Relaxed structures from a DFT study of the reaction H* + H* → H2(g) (recombinative desorption) at two top atoms that surface each other across a trough (Ga-H and N-H) on otherwise clean GaN(10-10)

They can include metastable forms and reference structures, such as a clean host or a free molecule. Learned potentials proposed many of the starting structures, and made any amorphous part.

A slab (Ga48H18N48), relaxed in r2SCAN+rVV10 with the first 48 atoms held:
114
Lattice="12.7076 0 0 0 10.3482 0 0 0 22.5" pbc="T T F"
H 0 4.658 6
H 3.177 4.658 6
H 6.354 4.658 6
H 9.531 4.658 6
H 0 9.832 6
H 3.177 9.832 6
H 6.354 9.832 6
H 9.531 9.832 6
H 0 2.281 6.529
H 3.177 2.281 6.529
H 6.354 2.281 6.529
H 9.531 2.281 6.529
H 0 7.455 6.529
H 3.177 7.455 6.529
H 6.354 7.455 6.529
H 9.531 7.455 6.529
Ga 0 0 7.483
Ga 3.177 0 7.483
Ga 6.354 0 7.483
Ga 9.531 0 7.483
N 0 1.949 7.483
N 3.177 1.949 7.483
N 6.354 1.949 7.483
N 9.531 1.949 7.483
Ga 0 5.174 7.483
Ga 3.177 5.174 7.483
Ga 6.354 5.174 7.483
Ga 9.531 5.174 7.483
N 0 7.123 7.483
N 3.177 7.123 7.483
N 6.354 7.123 7.483
N 9.531 7.123 7.483
Ga 1.589 2.587 8.4
Ga 4.765 2.587 8.4
Ga 7.942 2.587 8.4
Ga 11.119 2.587 8.4
N 1.589 4.536 8.4
N 4.765 4.536 8.4
N 7.942 4.536 8.4
N 11.119 4.536 8.4
Ga 1.589 7.761 8.4
Ga 4.765 7.761 8.4
Ga 7.942 7.761 8.4
Ga 11.119 7.761 8.4
N 1.589 9.71 8.4
N 4.765 9.71 8.4
N 7.942 9.71 8.4
N 11.119 9.71 8.4
N 1.601 1.928 10.225
N 4.765 1.925 10.216
N 7.93 1.927 10.225
N 11.119 1.923 10.222
Ga 1.588 5.125 10.244
Ga 4.765 5.125 10.243
Ga 7.943 5.125 10.244
Ga 11.119 5.129 10.245
N 1.585 7.097 10.218
N 4.765 7.098 10.218
N 7.946 7.097 10.218
N 11.119 7.098 10.22
Ga 1.588 10.319 10.244
Ga 4.765 10.324 10.234
Ga 7.943 10.319 10.244
Ga 11.119 10.31 10.249
Ga 0.007 2.582 11.109
Ga 9.524 2.582 11.109
N 3.175 4.526 11.149
N 6.355 4.526 11.149
Ga 3.173 7.752 11.091
Ga 6.358 7.752 11.091
Ga 9.533 7.762 11.104
Ga 12.706 7.762 11.104
Ga 3.203 2.591 11.151
Ga 6.328 2.591 11.151
N -0.001 4.52 11.159
N 9.532 4.52 11.159
N 0.005 9.698 11.17
N 3.192 9.69 11.173
N 6.339 9.69 11.173
N 9.526 9.698 11.17
Ga 3.121 0.013 13.032
Ga 6.41 0.013 13.032
N -0.001 1.904 13.003
N 3.198 1.926 13
N 6.333 1.926 13.001
N 9.532 1.904 13.003
N -0.001 7.077 12.993
N 3.163 7.07 12.982
N 6.367 7.07 12.982
N 9.532 7.077 12.992
Ga 0.004 5.125 13.083
Ga 3.199 5.086 13.074
Ga 6.332 5.086 13.074
Ga 9.526 5.125 13.082
Ga 9.534 10.311 13.099
Ga 12.704 10.311 13.099
Ga 1.604 2.719 13.632
Ga 7.927 2.72 13.632
Ga 11.119 2.729 13.637
Ga 4.765 7.773 13.614
Ga 1.581 7.895 13.627
Ga 7.95 7.895 13.627
Ga 11.119 7.892 13.635
N 1.59 4.514 13.879
N 4.766 4.521 13.882
N 7.941 4.514 13.879
N 11.119 4.521 13.887
N 4.766 9.644 13.879
N 1.598 9.686 13.904
N 7.932 9.685 13.904
N 11.119 9.681 13.901
Ga 4.766 2.653 14.064
H 4.765 9.95 14.852
H 4.766 1.918 15.445
